Relaxed structures: Fe6Ga2N

Biaxial strain was applied to Fe6Ga2N in the (001) plane. Positive strain is tensile. Indices refer to the conventional cell of the ordered crystal (P4/mmm). The atoms and the rest of the lattice relaxed, so that the only stress is the imposed one.

Fe6Ga2N (P4/mmm), +0.8% biaxial strain in the (001) plane, spin-polarized, relaxed in PBEsol (VASP):
{"group": "P4/mmm", "cell": {"a": 3.733, "c": 6.967}, "sites": [["Fe", "2e", 0, 0.5, 0.5], ["Fe", "2f", 0, 0.5, 0], ["Fe", "2g", 0, 0, 0.2699], ["Ga", "2h", 0.5, 0.5, 0.2534], ["N", "1a", 0, 0, 0]]}

Fe6Ga2N (P4/mmm), +0.8% biaxial strain in the (001) plane, spin-polarized, relaxed in r2SCAN (VASP) (doubtful):
{"group": "P4/mmm", "cell": {"a": 3.795, "c": 7.346}, "sites": [["Fe", "2e", 0, 0.5, 0.5], ["Fe", "2f", 0, 0.5, 0], ["Fe", "2g", 0, 0, 0.2739], ["Ga", "2h", 0.5, 0.5, 0.2607], ["N", "1a", 0, 0, 0]]}

Fe6Ga2N (P4/mmm), +1.6% biaxial strain in the (001) plane, spin-polarized, relaxed in PBEsol (VASP):
{"group": "P4/mmm", "cell": {"a": 3.763, "c": 6.878}, "sites": [["Fe", "2e", 0, 0.5, 0.5], ["Fe", "2f", 0, 0.5, 0], ["Fe", "2g", 0, 0, 0.2719], ["Ga", "2h", 0.5, 0.5, 0.2535], ["N", "1a", 0, 0, 0]]}

Fe6Ga2N (P4/mmm), +1.6% biaxial strain in the (001) plane, spin-polarized, relaxed in r2SCAN (VASP) (doubtful):
{"group": "P4/mmm", "cell": {"a": 3.825, "c": 7.265}, "sites": [["Fe", "2e", 0, 0.5, 0.5], ["Fe", "2f", 0, 0.5, 0], ["Fe", "2g", 0, 0, 0.2752], ["Ga", "2h", 0.5, 0.5, 0.2608], ["N", "1a", 0, 0, 0]]}

Fe6Ga2N (P4/mmm), +2.4% biaxial strain in the (001) plane, spin-polarized, relaxed in PBEsol (VASP):
{"group": "P4/mmm", "cell": {"a": 3.792, "c": 6.792}, "sites": [["Fe", "2e", 0, 0.5, 0.5], ["Fe", "2f", 0, 0.5, 0], ["Fe", "2g", 0, 0, 0.274], ["Ga", "2h", 0.5, 0.5, 0.2537], ["N", "1a", 0, 0, 0]]}

Fe6Ga2N (P4/mmm), +2.4% biaxial strain in the (001) plane, spin-polarized, relaxed in r2SCAN (VASP) (doubtful):
{"group": "P4/mmm", "cell": {"a": 3.855, "c": 7.177}, "sites": [["Fe", "2e", 0, 0.5, 0.5], ["Fe", "2f", 0, 0.5, 0], ["Fe", "2g", 0, 0, 0.2764], ["Ga", "2h", 0.5, 0.5, 0.2609], ["N", "1a", 0, 0, 0]]}

Fe6Ga2N (P4/mmm), +2.4% biaxial strain in the (001) plane, other dimensions held, spin-polarized, relaxed in PBEsol (VASP):
{"group": "P4/mmm", "cell": {"a": 3.792, "c": 7.051}, "sites": [["Fe", "2e", 0, 0.5, 0.5], ["Fe", "2f", 0, 0.5, 0], ["Fe", "2g", 0, 0, 0.2686], ["Ga", "2h", 0.5, 0.5, 0.2538], ["N", "1a", 0, 0, 0]]}

Fe6Ga2N (P4/mmm), +2.4% biaxial strain in the (001) plane, other dimensions held, spin-polarized, relaxed in r2SCAN (VASP) (doubtful):
{"group": "P4/mmm", "cell": {"a": 3.855, "c": 7.419}, "sites": [["Fe", "2e", 0, 0.5, 0.5], ["Fe", "2f", 0, 0.5, 0], ["Fe", "2g", 0, 0, 0.275], ["Ga", "2h", 0.5, 0.5, 0.2628], ["N", "1a", 0, 0, 0]]}
